Relaxed structures: Pm-3m NbRh3(110) on Cc Cu2GeSe3(010)

2 cells of NbRh3(110) on 1 of Cu2GeSe3(010), with [1-1-1] along [100]; the film is strained by +1.9% and +1.0% in the plane and −0.8% along its normal. The learned potential PET-MAD placed the film on the substrate, for up to three pairs of terminations. DFT then relaxed up to 6 Å on each side of the interface, with the rest of the substrate held and the rest of the film rigid, and the same atoms of each slab alone.

The interface (16 Cu, 8 Ge, 10 Nb, 30 Rh and 24 Se atoms), relaxed in r2SCAN+rVV10:
88
Lattice="6.7544 0 0 2.2289 6.4211 0 0 0 50.4" pbc="T T F"
Se 4.342 0.842 7.341
Se 2.066 3.983 7.435
Ge 4.053 3.005 8.105
Cu 8.474 6.187 8.233
Cu 3.401 0.118 9.435
Cu 7.79 3.293 9.512
Se 5.524 4.112 9.543
Se 1.08 0.874 9.58
Ge 6.646 0.155 11.48
Se 4.372 0.816 11.52
Cu 4.47 3.204 11.507
Se 2.186 4.075 11.505
Cu 3.364 0 13.518
Se 1.094 0.86 13.51
Ge 7.739 3.352 13.534
Se 5.472 4.036 13.508
Cu 6.667 0.034 15.424
Se 4.432 0.865 15.464
Cu 4.404 3.244 15.492
Se 2.169 4.075 15.452
Ge 3.247 0.141 17.381
Se 0.981 0.826 17.407
Cu 7.855 3.211 17.398
Se 5.585 4.07 17.406
Cu 6.741 0 19.409
Se 4.471 0.86 19.401
Ge 4.362 3.352 19.426
Se 2.095 4.036 19.4
Cu 3.29 0.034 21.316
Se 5.546 4.075 21.343
Se 1.054 0.865 21.356
Cu 7.782 3.244 21.383
Ge 6.624 0.141 23.273
Se 4.358 0.826 23.299
Cu 4.478 3.211 23.29
Se 2.208 4.07 23.298
Se 1.081 0.874 25.241
Se 5.512 4.055 25.215
Cu 3.355 0.007 25.309
Ge 7.825 3.419 25.467
Cu 6.479 0.099 27.086
Cu 4.448 3.103 27.118
Se 4.281 0.809 27.42
Se 2.4 4.249 27.555
Se 1.221 1.158 28.663
Se 5.809 4.321 28.683
Rh 5.927 2.073 29.749
Cu 1.482 3.733 29.795
Rh 3.727 5.316 29.805
Ge 3.973 0.676 30.067
Nb 1.325 1.241 31.212
Rh 3.61 2.878 31.152
Nb 5.86 4.386 31.225
Rh 8.149 6.028 31.158
Rh 3.606 0.411 32.535
Rh 5.871 2.029 32.459
Rh 1.358 3.631 32.459
Rh 3.615 5.245 32.475
Nb 3.595 2.83 33.839
Nb 8.099 6.025 33.839
Rh 1.358 1.218 33.862
Rh 5.85 4.432 33.868
Rh 3.615 0.42 35.206
Rh 5.855 2.021 35.18
Rh 1.352 3.628 35.183
Rh 3.595 5.233 35.187
Nb 1.353 1.217 36.545
Rh 3.599 2.822 36.545
Nb 5.845 4.427 36.545
Rh 8.091 6.032 36.545
Rh 3.603 0.409 37.882
Rh 5.852 2.017 37.88
Rh 1.34 3.619 37.882
Rh 3.589 5.227 37.88
Rh 1.356 1.219 39.225
Rh 5.848 4.429 39.225
Nb 3.596 2.821 39.266
Nb 8.087 6.032 39.266
Rh 3.628 0.427 40.606
Rh 5.856 2.017 40.558
Rh 1.366 3.638 40.606
Rh 3.593 5.227 40.558
Nb 1.4 1.251 41.86
Rh 3.643 2.85 41.864
Nb 5.892 4.462 41.86
Rh 8.135 6.06 41.864
Rh 6.226 2.291 43.094
Rh 3.963 5.501 43.094

The strained slab of Pm-3m NbRh3(110) alone (10 Nb and 30 Rh atoms), relaxed in r2SCAN+rVV10:
40
Lattice="6.7544 0 0 2.2289 6.4211 0 0 0 26.88" pbc="T T F"
Rh 6.183 2.269 6.862
Rh 3.933 5.491 6.865
Nb 1.386 1.252 8.104
Rh 3.622 2.846 8.122
Nb 5.883 4.455 8.104
Rh 8.114 6.055 8.122
Rh 3.609 0.422 9.367
Rh 5.841 2.017 9.417
Rh 1.348 3.634 9.37
Rh 3.578 5.227 9.417
Rh 1.359 1.229 10.745
Nb 3.594 2.827 10.721
Rh 5.85 4.44 10.745
Nb 8.085 6.038 10.721
Rh 3.592 0.411 12.097
Rh 5.841 2.018 12.105
Rh 1.329 3.622 12.098
Rh 3.579 5.228 12.104
Nb 1.34 1.215 13.444
Rh 3.586 2.821 13.444
Nb 5.832 4.426 13.444
Rh 8.077 6.031 13.444
Rh 3.59 0.408 14.781
Rh 5.839 2.015 14.778
Rh 1.327 3.618 14.781
Rh 3.576 5.226 14.778
Rh 1.343 1.217 16.123
Rh 5.834 4.428 16.123
Nb 3.582 2.82 16.164
Nb 8.074 6.031 16.164
Rh 3.615 0.426 17.505
Rh 5.842 2.015 17.456
Rh 1.352 3.637 17.505
Rh 3.579 5.226 17.456
Nb 1.387 1.25 18.758
Rh 3.63 2.849 18.763
Nb 5.878 4.46 18.758
Rh 8.122 6.059 18.763
Rh 6.212 2.29 19.993
Rh 3.949 5.5 19.993

The interface (16 Cu, 8 Ge, 10 Nb, 30 Rh and 24 Se atoms), relaxed in r2SCAN+rVV10:
88
Lattice="6.7544 0 0 2.2289 6.4211 0 0 0 50.4" pbc="T T F"
Se 4.342 0.842 7.417
Se 2.066 3.983 7.512
Ge 4.053 3.005 8.182
Cu 8.474 6.187 8.309
Cu 3.401 0.118 9.511
Cu 7.79 3.293 9.588
Se 5.524 4.112 9.62
Se 1.08 0.874 9.656
Ge 6.646 0.155 11.557
Se 4.372 0.816 11.597
Cu 4.47 3.204 11.583
Se 2.186 4.075 11.581
Cu 3.364 0 13.594
Se 1.094 0.86 13.586
Ge 7.739 3.352 13.61
Se 5.472 4.036 13.584
Cu 6.667 0.034 15.5
Se 4.432 0.865 15.54
Se 2.169 4.075 15.528
Cu 4.404 3.244 15.568
Ge 3.247 0.141 17.457
Se 0.981 0.826 17.484
Cu 7.855 3.211 17.474
Se 5.585 4.07 17.482
Cu 6.741 0 19.485
Se 4.471 0.86 19.477
Ge 4.362 3.352 19.502
Se 2.095 4.036 19.476
Cu 3.29 0.034 21.392
Se 1.054 0.865 21.432
Se 5.546 4.075 21.419
Cu 7.782 3.244 21.459
Ge 6.624 0.141 23.349
Se 4.358 0.826 23.375
Cu 4.478 3.211 23.366
Se 2.208 4.07 23.374
Se 1.142 0.866 25.316
Se 5.501 4.125 25.272
Ge 7.745 3.37 25.422
Cu 3.436 0.074 25.468
Cu 8.812 6.325 27.049
Cu 4.27 3.229 27.052
Se 4.518 0.937 27.398
Se 2.067 3.993 27.419
Se 1.181 0.723 28.952
Se 5.447 4.262 28.965
Cu 7.196 2.842 29.66
Ge 4.185 0.673 29.853
Rh 2.399 1.837 30.965
Rh 6.91 5.019 30.967
Nb 0.112 0.147 31.146
Nb 4.57 3.393 31.145
Rh 4.661 1.016 32.336
Rh 6.886 2.609 32.328
Rh 2.386 4.222 32.269
Rh 4.625 5.821 32.314
Rh 0.141 0.194 33.725
Nb 2.369 1.803 33.703
Rh 4.626 3.413 33.724
Nb 6.87 4.999 33.705
Rh 6.872 2.598 35.046
Rh 2.36 4.201 35.049
Rh 4.615 5.812 35.049
Rh 4.626 0.992 35.051
Nb 0.131 0.193 36.404
Rh 2.376 1.798 36.404
Nb 4.622 3.403 36.404
Rh 6.868 5.009 36.404
Rh 4.631 0.996 37.757
Rh 6.877 2.601 37.757
Rh 2.368 4.206 37.757
Rh 4.614 5.811 37.757
Rh 0.129 0.193 39.084
Nb 2.375 1.799 39.119
Rh 4.621 3.403 39.084
Nb 6.867 5.01 39.119
Rh 4.631 0.996 40.433
Rh 6.876 2.599 40.434
Rh 2.368 4.207 40.433
Rh 4.614 5.809 40.434
Rh 2.376 1.797 41.753
Rh 6.868 5.007 41.753
Nb 0.131 0.195 41.851
Nb 4.622 3.405 41.851
Rh 4.662 1.012 43.019
Rh 6.843 2.578 43.021
Rh 2.399 4.222 43.019
Rh 4.58 5.788 43.021

The strained slab of Pm-3m NbRh3(110) alone (10 Nb and 30 Rh atoms), relaxed in r2SCAN+rVV10:
40
Lattice="6.7544 0 0 2.2289 6.4211 0 0 0 25.6" pbc="T T F"
Nb 0.152 0.209 6.938
Rh 2.399 1.815 6.852
Nb 4.644 3.421 6.938
Rh 6.89 5.024 6.852
Rh 4.666 1.021 7.971
Rh 6.884 2.607 7.97
Rh 2.403 4.231 7.972
Rh 4.621 5.818 7.97
Rh 0.152 0.209 9.406
Nb 2.398 1.815 9.419
Rh 4.644 3.419 9.406
Nb 6.89 5.026 9.419
Rh 4.654 1.012 10.772
Rh 6.896 2.616 10.771
Rh 2.392 4.223 10.772
Rh 4.633 5.827 10.772
Nb 0.152 0.21 12.127
Rh 2.398 1.815 12.127
Nb 4.644 3.42 12.127
Rh 6.89 5.025 12.127
Rh 4.652 1.012 13.481
Rh 6.898 2.618 13.481
Rh 2.39 4.223 13.481
Rh 4.635 5.828 13.481
Rh 0.151 0.209 14.808
Nb 2.397 1.816 14.842
Rh 4.642 3.42 14.808
Nb 6.888 5.026 14.842
Rh 4.652 1.013 16.156
Rh 6.898 2.615 16.157
Rh 2.389 4.223 16.156
Rh 4.635 5.826 16.157
Rh 2.398 1.813 17.477
Rh 6.889 5.024 17.477
Nb 0.152 0.211 17.574
Nb 4.644 3.422 17.574
Rh 4.684 1.028 18.743
Rh 6.865 2.594 18.744
Rh 2.421 4.239 18.743
Rh 4.602 5.805 18.744

The interface (16 Cu, 8 Ge, 10 Nb, 30 Rh and 24 Se atoms), relaxed in r2SCAN+rVV10:
88
Lattice="6.7544 0 0 2.2289 6.4211 0 0 0 50.4" pbc="T T F"
Se 4.342 0.842 7.439
Se 2.066 3.983 7.534
Ge 4.053 3.005 8.204
Cu 8.474 6.187 8.332
Cu 3.401 0.118 9.533
Cu 7.79 3.293 9.61
Se 5.524 4.112 9.642
Se 1.08 0.874 9.678
Ge 6.646 0.155 11.579
Se 4.372 0.816 11.619
Cu 4.47 3.204 11.605
Se 2.186 4.075 11.604
Cu 3.364 0 13.616
Se 1.094 0.86 13.608
Ge 7.739 3.352 13.633
Se 5.472 4.036 13.607
Cu 6.667 0.034 15.523
Se 4.432 0.865 15.563
Cu 4.404 3.244 15.59
Se 2.169 4.075 15.55
Ge 3.247 0.141 17.48
Se 0.981 0.826 17.506
Cu 7.855 3.211 17.497
Se 5.585 4.07 17.505
Cu 6.741 0 19.508
Se 4.471 0.86 19.5
Ge 4.362 3.352 19.525
Se 2.095 4.036 19.498
Cu 3.29 0.034 21.414
Se 5.546 4.075 21.442
Se 1.054 0.865 21.454
Cu 7.782 3.244 21.482
Ge 6.624 0.141 23.372
Se 4.358 0.826 23.398
Cu 4.478 3.211 23.388
Se 2.208 4.07 23.396
Se 5.482 4.09 25.324
Cu 3.38 0.03 25.424
Se 1.115 0.843 25.367
Ge 7.738 3.354 25.45
Cu 4.297 3.184 27.135
Cu 8.781 6.346 27.119
Se 4.427 0.865 27.388
Se 2.068 3.984 27.465
Se 1.122 0.654 29.049
Se 5.361 4.221 29.063
Cu 7.373 2.97 29.442
Ge 4.367 0.811 29.874
Rh 6.589 0.119 30.984
Rh 2.224 1.588 30.983
Rh 4.453 3.147 30.985
Rh 6.617 4.947 30.986
Nb 6.646 2.44 32.324
Rh 2.144 4.051 32.293
Nb 4.357 5.635 32.331
Rh 4.387 0.826 32.437
Rh 6.664 0.029 33.679
Rh 2.13 1.639 33.667
Rh 4.391 3.256 33.678
Rh 6.633 4.833 33.669
Nb 4.396 0.834 35.03
Rh 6.642 2.438 35.015
Nb 2.134 4.044 34.951
Rh 4.387 5.654 35.004
Rh 6.652 0.032 36.358
Rh 2.144 1.637 36.358
Rh 4.39 3.242 36.358
Rh 6.635 4.848 36.358
Rh 4.398 0.834 37.712
Nb 6.644 2.44 37.712
Rh 2.135 4.045 37.712
Nb 4.381 5.65 37.712
Rh 6.651 0.029 39.066
Rh 2.145 1.636 39.066
Rh 4.388 3.239 39.066
Rh 6.637 4.847 39.066
Nb 4.396 0.834 40.419
Rh 6.642 2.438 40.415
Nb 2.133 4.044 40.419
Rh 4.379 5.649 40.415
Rh 6.669 0.039 41.845
Rh 2.129 1.624 41.843
Rh 4.406 3.25 41.845
Rh 6.621 4.835 41.843
Nb 6.645 2.439 42.897
Nb 4.383 5.65 42.897
Rh 4.399 0.831 42.983
Rh 2.136 4.042 42.983

The strained slab of Pm-3m NbRh3(110) alone (10 Nb and 30 Rh atoms), relaxed in r2SCAN+rVV10:
40
Lattice="6.7544 0 0 2.2289 6.4211 0 0 0 25.6" pbc="T T F"
Rh 6.67 0.041 6.84
Rh 2.099 1.609 6.84
Rh 4.407 3.252 6.84
Rh 6.591 4.819 6.84
Nb 6.629 2.431 8.018
Nb 4.367 5.641 8.018
Rh 4.385 0.825 8.128
Rh 2.122 4.035 8.129
Rh 6.64 0.025 9.44
Rh 2.129 1.626 9.44
Rh 4.378 3.235 9.44
Rh 6.621 4.837 9.44
Nb 4.384 0.825 10.765
Rh 6.631 2.431 10.771
Nb 2.121 4.036 10.765
Rh 4.368 5.641 10.771
Rh 6.639 0.023 12.119
Rh 2.131 1.628 12.119
Rh 4.376 3.234 12.119
Rh 6.622 4.839 12.119
Rh 4.385 0.826 13.473
Nb 6.631 2.431 13.473
Rh 2.122 4.036 13.473
Nb 4.368 5.642 13.473
Rh 6.638 0.02 14.827
Rh 2.132 1.628 14.826
Rh 4.375 3.23 14.827
Rh 6.624 4.838 14.826
Nb 4.382 0.825 16.18
Rh 6.629 2.429 16.176
Nb 2.119 4.036 16.18
Rh 4.366 5.64 16.176
Rh 6.655 0.031 17.606
Rh 2.116 1.615 17.603
Rh 4.393 3.241 17.606
Rh 6.607 4.826 17.603
Rh 4.385 0.822 18.744
Nb 6.632 2.431 18.658
Rh 2.123 4.033 18.744
Nb 4.369 5.641 18.658
